Relaxed surfaces of Ta2W3GeSi9 (I4mm)

Miller indices refer to the conventional cell with roughly a = 3.2 Å, c = 39.9 Å. A slab's termination, or an adsorbate's site, needn't be the most stable one. Unless it was free, the lattice is the bulk crystal's, which may come from another functional.

A (001) slab (2 Ge, 18 Si, 4 Ta and 6 W atoms), relaxed in r2SCAN+rVV10 with the first 16 atoms held:
30
Lattice="4.5737 0 0 0 4.5737 0 0 0 34.8418" pbc="T T F"
Si 0 0 12.879
Si 2.287 2.287 12.879
W 2.287 0 14.19
W 0 2.287 14.19
Si 0 0 15.465
Si 2.287 2.287 15.465
Si 2.287 0 16.788
Si 0 2.287 16.788
W 0 0 18.077
W 2.287 2.287 18.077
Si 2.287 0 19.364
Si 0 2.287 19.364
Si 0 0 20.687
Si 2.287 2.287 20.687
W 2.287 0 21.964
W 0 2.287 21.964
Ge 0.637 0.636 7.491
Si 4.536 2.395 8.919
Si 2.394 4.536 8.92
Ta 2.274 2.274 10.164
Ta 0.006 0.007 10.273
Si 4.562 2.284 11.555
Si 2.284 4.562 11.555
Si 0 0 23.29
Si 2.287 2.287 23.29
Si 0 2.287 24.544
Si 2.287 0 24.655
Ta 2.287 2.287 25.914
Ta 0 4.573 25.914
Ge 0 2.286 27.226

A (001) slab (1 Ge, 9 Si, 2 Ta and 3 W atoms), relaxed in r2SCAN+rVV10 with the first 7 atoms held:
15
Lattice="3.2341 0 0 0 3.2341 0 0 0 33.4437" pbc="T T F"
W 0 0 12.792
Si 1.617 1.617 14.067
Si 0 0 15.39
W 1.617 1.617 16.679
Si 0 0 17.966
Si 1.617 1.617 19.289
W 0 0 20.566
Si 0 0 7.616
Ta 1.617 1.617 8.814
Si 0 0 10.173
Si 1.617 1.617 11.477
Si 1.617 1.617 21.884
Si 0 0 23.208
Ta 1.617 1.617 24.531
Ge 0 0 25.973

A (105) slab (4 Ge, 36 Si, 8 Ta and 12 W atoms), relaxed in r2SCAN+rVV10 with the first 20 atoms held:
60
Lattice="3.2341 0 0 -1.617 21.5185 0 0 0 25.9793" pbc="T T F"
W 0 1.503 11.529
W 1.617 5.712 11.491
W 0 9.922 11.453
Ta 1.617 14.227 11.453
Ta 0 18.719 11.53
Si 0 12.36 12.441
Si 0 3.911 12.505
Si 1.617 8.132 12.472
Si 1.617 16.855 12.519
Si 0 21.199 12.535
Si 1.617 10.53 13.444
Si 1.617 2.077 13.507
Si 0 6.297 13.473
Ge 0 14.952 13.492
Si 1.617 19.364 13.536
W 0 8.707 14.45
W 0 0.288 14.526
W 1.617 4.497 14.488
Ta 1.617 13.012 14.45
Ta 0 17.504 14.527
Ge 0 17.39 7.452
Si 0 0.324 7.646
Si 0 8.618 7.627
Si 1.617 12.817 7.583
Si 1.617 4.427 7.658
Ta 1.617 15.409 8.431
Ta 0 19.922 8.492
W 0 2.679 8.63
W 1.617 6.872 8.591
W 0 11.077 8.557
Si 1.617 9.311 9.449
Si 0 13.566 9.376
Si 1.617 18.079 9.397
Si 1.617 0.898 9.491
Si 0 5.111 9.486
Si 1.617 11.747 10.437
Si 1.617 3.306 10.506
Si 0 7.512 10.469
Ge 0 16.179 10.458
Si 1.617 20.601 10.513
Si 0 2.697 15.51
Si 1.617 6.905 15.473
Si 0 11.114 15.467
Si 0 19.984 15.542
Si 1.617 15.635 15.559
Si 1.617 0.9 16.529
Si 0 5.099 16.494
Si 1.617 9.312 16.496
Ge 0 13.718 16.593
Si 1.617 18.155 16.597
W 1.617 3.34 17.388
W 0 7.532 17.35
W 1.617 20.657 17.42
Ta 1.617 11.809 17.499
Ta 0 16.326 17.556
Si 1.617 5.784 18.323
Si 0 9.883 18.342
Si 0 1.592 18.35
Si 0 18.92 18.388
Si 1.617 14.384 18.468

A (110) slab (5 Ge, 45 Si, 10 Ta and 15 W atoms), relaxed in r2SCAN+rVV10:
75
Lattice="4.5737 0 0 -2.2868 19.9418 0 0 0 24.0474" pbc="T T F"
Ge 2.287 1.42 7.169
Si 0 2.964 7.332
Si -0.001 5.596 7.424
Si 0 10.826 7.437
Si 0 13.289 7.432
Si 0.002 18.491 7.396
Ta 2.287 19.864 7.447
Ta 2.287 4.25 7.458
Si 2.288 6.94 7.485
Si 2.288 9.429 7.465
Si 2.286 14.695 7.471
Si 2.285 17.184 7.496
W 0.001 8.199 7.613
W 2.287 12.059 7.617
W -0.001 15.918 7.624
Ta 2.287 0.018 9.644
Ge 0 1.434 9.646
Si 2.287 2.845 9.65
Ta 0 4.189 9.713
Si 2.287 5.534 9.722
Si 0.001 6.872 9.738
Si 0.001 9.46 9.749
Si 2.287 10.771 9.743
Si 2.287 13.35 9.742
Si -0.001 17.261 9.733
Si 2.287 18.579 9.707
W 2.288 8.169 9.793
W 0 12.062 9.787
Si -0.001 14.662 9.758
W 2.286 15.953 9.804
Ta 0 0.022 12.024
Ge 2.287 1.427 12.024
Si 0 2.82 12.024
Ta 2.287 4.166 12.024
Si 0 5.528 12.024
Si 2.287 6.84 12.024
W 0.001 8.156 12.024
Si 2.287 9.461 12.024
Si 0 10.761 12.024
W 2.287 12.061 12.024
Si 0 13.362 12.024
Si 2.286 14.662 12.024
W -0.001 15.978 12.024
Si 2.286 17.298 12.024
Si 0 18.611 12.024
W 2.286 15.953 14.244
Ta 0 4.189 14.334
Si 2.287 5.534 14.325
Si 0.001 6.872 14.31
W 2.288 8.169 14.255
Si 0.001 9.46 14.299
Si 2.287 10.771 14.304
W 0 12.062 14.26
Si 2.287 13.35 14.305
Si -0.001 14.662 14.29
Si -0.001 17.261 14.314
Si 2.287 18.579 14.34
Ta 2.287 0.018 14.403
Ge 0 1.434 14.402
Si 2.287 2.845 14.397
W 0.001 8.199 16.434
W 2.287 12.059 16.43
W -0.001 15.918 16.424
Ta 2.287 4.25 16.589
Si -0.001 5.596 16.623
Si 2.288 6.94 16.562
Si 2.288 9.429 16.583
Si 0 10.826 16.611
Si 0 13.289 16.616
Si 2.286 14.695 16.577
Si 2.285 17.184 16.552
Ta 2.287 19.864 16.601
Si 0 2.964 16.715
Si 0.002 18.491 16.651
Ge 2.287 1.42 16.879

A (107) slab (4 Ge, 36 Si, 8 Ta and 12 W atoms), relaxed in r2SCAN+rVV10 with the first 24 atoms held:
60
Lattice="3.2341 0 0 -1.617 22.9303 0 0 0 26.9621" pbc="T T F"
Si 0 11.611 11.305
W 0 5.516 11.564
Si 1.617 22.204 11.739
Si 1.617 15.812 11.83
W 1.617 9.694 12.076
Si 1.617 3.577 12.323
Ge 0 20.189 12.455
W 0 13.872 12.588
Si 0 7.775 12.846
Si 0 1.627 13.075
Ta 1.617 18.14 13.152
Si 1.617 11.964 13.365
Si 1.617 5.826 13.599
Ta 0 22.584 13.814
Si 0 16.16 13.887
Si 0 10.015 14.117
W 0 3.919 14.376
Si 1.617 14.215 14.642
Si 1.617 20.607 14.552
W 1.617 8.097 14.888
Si 1.617 1.981 15.135
Ge 0 18.593 15.268
W 0 12.276 15.401
Si 0 6.179 15.659
Si 0 4.886 7.518
Si 1.617 8.934 8.097
Ta 1.617 2.899 8.211
Si 0 13.094 8.623
W 0 7.07 8.837
Si 0 0.983 8.912
Si 1.618 17.26 9.131
W 1.617 11.23 9.353
Si 1.617 5.191 9.451
Ge 0 21.759 9.629
W 0 15.406 9.869
Si 0 9.364 10.003
Si 0 3.259 10.257
Ta 1.617 19.709 10.326
Si 1.617 13.535 10.519
Si 1.617 7.439 10.78
Ta 1.617 1.24 10.952
Si 0.001 17.758 11.007
Si -0.001 0.025 15.948
Ta 1.617 16.55 16.03
Si 1.617 10.353 16.183
Si 1.617 4.257 16.444
Si 0 14.535 16.704
Ta 0 21.008 16.652
Si 0 8.427 16.961
W 0 2.387 17.094
Si 1.617 18.976 17.283
Si 1.617 12.603 17.508
W 1.617 6.563 17.611
Si 1.616 0.535 17.826
W 0 10.727 18.126
Ge 0 16.989 18.183
Si -0.001 4.699 18.341
Ta 1.617 14.903 18.74
Si 1.617 8.861 18.867
Si 0 12.922 19.429
